Relaxed structures: R-3 ScCl3(0001) on Fm-3m CaTe(100)

3 cells of ScCl3(0001) on 5 of CaTe(100), with [1-210] along [001]; the film is strained by +0.2% and −3.6% in the plane and +1.2% along its normal. The learned potential PET-MAD placed the film on the substrate, for up to three pairs of terminations. DFT then relaxed up to 6 Å on each side of the interface, with the rest of the substrate held and the rest of the film rigid, and the same atoms of each slab alone.

The interface (30 Ca, 72 Cl, 24 Sc and 30 Te atoms), relaxed in r2SCAN+rVV10:
156
Lattice="4.497 4.497 0 -13.491 8.994 0 0 0 53.76" pbc="T T F"
Te -4.494 4.496 6.867
Te 0.003 4.496 6.867
Te -13.488 8.993 6.867
Te -8.991 8.993 6.867
Te -4.494 8.993 6.867
Ca -2.244 2.248 7.031
Ca -6.741 6.745 7.031
Ca -2.244 6.745 7.031
Ca -11.238 11.242 7.031
Ca -6.741 11.242 7.031
Te -2.246 2.25 10.124
Te 2.251 2.25 10.124
Ca -4.49 4.5 10.072
Ca 0.007 4.5 10.072
Te -6.743 6.747 10.124
Te -2.246 6.747 10.124
Ca -13.484 8.997 10.072
Ca -8.987 8.997 10.072
Ca -4.49 8.997 10.072
Te -6.743 11.244 10.124
Te 0 0 13.277
Ca -2.248 2.249 13.277
Ca 2.248 2.248 13.277
Te -4.497 4.497 13.277
Te 0 4.497 13.277
Ca -6.745 6.746 13.277
Ca -2.248 6.746 13.277
Te -8.994 8.994 13.277
Te -4.497 8.994 13.277
Ca -6.745 11.243 13.277
Ca 0 0 16.457
Te -2.248 2.249 16.457
Te 2.248 2.248 16.457
Ca -4.497 4.497 16.457
Ca 0 4.497 16.457
Te -6.745 6.746 16.457
Te -2.248 6.746 16.457
Ca -8.994 8.994 16.457
Ca -4.497 8.994 16.457
Te -6.745 11.243 16.457
Te 0.004 0.005 19.611
Ca -2.249 2.25 19.647
Te -4.493 4.504 19.601
Te -0.001 4.499 19.602
Ca -6.745 6.749 19.647
Ca -2.245 6.753 19.647
Te -8.997 8.995 19.611
Te -4.498 8.999 19.605
Ca 2.252 2.254 19.654
Ca -6.749 11.244 19.654
Ca 0.01 0.017 22.711
Ca -4.489 4.511 22.693
Ca -0.005 4.499 22.693
Ca -9 8.992 22.709
Ca -4.492 8.999 22.698
Te -2.257 2.25 22.835
Te -6.743 6.748 22.836
Te -2.238 6.76 22.839
Te 2.256 2.266 22.852
Te -6.754 11.238 22.855
Cl -9.611 7.421 26.231
Cl -12.285 9.624 26.237
Cl -1.285 3.346 26.342
Cl 2.332 4.437 26.263
Cl -3.661 5.899 26.324
Cl -0.23 6.737 26.306
Cl -6.235 8.261 26.334
Cl -2.869 9.306 26.28
Cl -8.91 10.776 26.259
Sc -2.734 1.864 27.724
Sc -1.704 5.331 27.742
Sc -7.717 6.81 27.709
Sc -4.259 7.841 27.744
Sc -10.302 9.294 27.692
Sc -9.267 12.75 27.702
Cl -0.821 1.196 29.147
Cl -5.747 6.427 29.149
Cl -11.763 7.855 29.099
Cl -8.373 8.723 29.139
Cl -4.636 9.844 29.139
Cl -10.708 11.287 29.099
Cl -3.11 3.842 29.156
Cl 0.284 4.961 29.158
Cl -2.322 7.255 29.17
Cl -1.205 3.229 32.175
Cl 2.171 4.366 32.189
Cl -3.825 5.865 32.189
Cl -0.126 6.96 32.176
Cl -9.821 7.364 32.189
Cl -6.122 8.459 32.176
Cl -2.704 9.225 32.175
Cl -12.118 9.958 32.176
Cl -8.7 10.724 32.175
Sc -2.701 1.848 33.615
Sc 0.769 2.881 33.619
Sc -5.227 4.38 33.619
Sc -4.2 7.844 33.615
Sc -10.196 9.343 33.615
Sc -6.726 10.376 33.619
Cl 0.394 4.859 35.045
Cl -5.602 6.358 35.045
Cl -11.598 7.857 35.045
Cl -0.726 1.5 35.058
Cl -3.304 3.765 35.058
Cl -2.225 7.496 35.058
Cl -8.221 8.995 35.058
Cl -4.803 9.761 35.058
Cl -10.799 11.26 35.058
Cl -1.125 3.462 38.119
Cl 2.292 4.228 38.118
Cl -7.122 4.961 38.119
Cl -3.704 5.727 38.118
Cl -0.327 6.864 38.131
Cl -9.7 7.226 38.118
Cl -6.323 8.363 38.131
Cl -12.319 9.862 38.131
Cl -8.62 10.957 38.119
Sc 0.797 2.848 39.558
Sc -5.199 4.347 39.558
Sc -1.73 5.379 39.562
Sc -7.726 6.878 39.562
Sc -6.698 10.342 39.558
Sc -9.225 12.874 39.562
Cl -0.605 1.361 40.988
Cl -3.224 3.999 41.001
Cl 0.194 4.765 41.001
Cl -5.802 6.264 41.001
Cl -2.104 7.357 40.988
Cl -8.1 8.856 40.988
Cl -4.723 9.995 41.001
Cl -10.719 11.494 41.001
Cl -7.301 12.26 41.001
Cl 2.405 4.499 44.048
Cl -3.591 5.998 44.048
Cl -9.587 7.497 44.048
Cl -1.296 3.396 44.065
Cl -7.292 4.895 44.065
Cl -0.192 6.793 44.061
Cl -6.188 8.292 44.061
Cl -12.184 9.791 44.061
Cl -8.791 10.891 44.065
Sc -2.707 1.922 45.485
Sc -1.672 5.384 45.483
Sc -7.668 6.883 45.483
Sc -4.206 7.918 45.485
Sc -10.202 9.417 45.485
Sc -9.167 12.879 45.483
Cl -0.791 1.302 46.927
Cl -3.074 3.904 46.909
Cl 0.31 5.015 46.912
Cl -5.686 6.514 46.912
Cl -2.29 7.298 46.927
Cl -11.682 8.013 46.912
Cl -8.286 8.797 46.927
Cl -4.573 9.9 46.909
Cl -10.569 11.399 46.909

The strained slab of R-3 ScCl3(0001) alone (72 Cl and 24 Sc atoms), relaxed in r2SCAN+rVV10:
96
Lattice="4.497 4.497 0 -13.491 8.994 0 0 0 34.56" pbc="T T F"
Cl 2.367 4.447 6.941
Cl -3.629 5.946 6.941
Cl -9.625 7.445 6.941
Cl -1.347 3.338 6.962
Cl -0.237 6.726 6.963
Cl -6.233 8.225 6.963
Cl -2.846 9.334 6.962
Cl -12.229 9.724 6.963
Cl -8.842 10.833 6.962
Sc -2.751 1.862 8.39
Sc -1.717 5.324 8.387
Sc -7.713 6.823 8.387
Sc -4.25 7.858 8.39
Sc -10.246 9.357 8.39
Sc -9.212 12.819 8.387
Cl -0.832 1.243 9.83
Cl -3.125 3.847 9.807
Cl 0.267 4.949 9.807
Cl -5.729 6.448 9.807
Cl -2.331 7.239 9.83
Cl -11.725 7.947 9.807
Cl -8.327 8.738 9.83
Cl -4.624 9.843 9.807
Cl -10.62 11.342 9.807
Cl -1.204 3.241 12.867
Cl 2.173 4.379 12.88
Cl -3.823 5.878 12.88
Cl -0.125 6.973 12.868
Cl -9.819 7.377 12.88
Cl -6.121 8.472 12.868
Cl -2.703 9.237 12.867
Cl -12.117 9.971 12.868
Cl -8.699 10.736 12.867
Sc -2.699 1.861 14.307
Sc 0.77 2.893 14.311
Sc -5.226 4.392 14.311
Sc -4.198 7.857 14.307
Sc -10.194 9.356 14.307
Sc -6.725 10.388 14.311
Cl -3.302 3.778 15.75
Cl 0.396 4.871 15.737
Cl -5.6 6.37 15.737
Cl -11.596 7.869 15.737
Cl -4.801 9.774 15.75
Cl -10.797 11.273 15.75
Cl -0.724 1.513 15.75
Cl -2.223 7.509 15.75
Cl -8.22 9.008 15.75
Cl -1.124 3.475 18.811
Cl 2.294 4.241 18.81
Cl -7.12 4.974 18.811
Cl -3.702 5.74 18.81
Cl -0.326 6.877 18.823
Cl -9.698 7.239 18.81
Cl -6.322 8.376 18.823
Cl -12.318 9.875 18.823
Cl -8.619 10.97 18.811
Sc 0.799 2.86 20.25
Sc -5.197 4.359 20.25
Sc -1.728 5.391 20.253
Sc -7.724 6.891 20.253
Sc -6.696 10.355 20.25
Sc -9.223 12.887 20.253
Cl -0.604 1.373 21.68
Cl -3.223 4.011 21.693
Cl 0.195 4.777 21.692
Cl -5.801 6.276 21.692
Cl -2.102 7.37 21.68
Cl -8.098 8.868 21.68
Cl -4.722 10.007 21.693
Cl -10.718 11.506 21.693
Cl -7.3 12.272 21.692
Cl 2.406 4.512 24.74
Cl -3.59 6.011 24.74
Cl -9.586 7.51 24.74
Cl -1.295 3.409 24.756
Cl -7.291 4.907 24.756
Cl -0.19 6.806 24.753
Cl -6.186 8.305 24.753
Cl -12.182 9.803 24.753
Cl -8.79 10.903 24.756
Sc -2.706 1.935 26.177
Sc -1.67 5.397 26.175
Sc -7.666 6.896 26.175
Sc -4.205 7.931 26.177
Sc -10.201 9.43 26.177
Sc -9.165 12.892 26.175
Cl -0.789 1.315 27.619
Cl -3.073 3.917 27.601
Cl 0.312 5.028 27.604
Cl -5.684 6.527 27.604
Cl -2.288 7.311 27.619
Cl -11.68 8.026 27.604
Cl -8.284 8.81 27.619
Cl -4.572 9.913 27.601
Cl -10.568 11.412 27.601
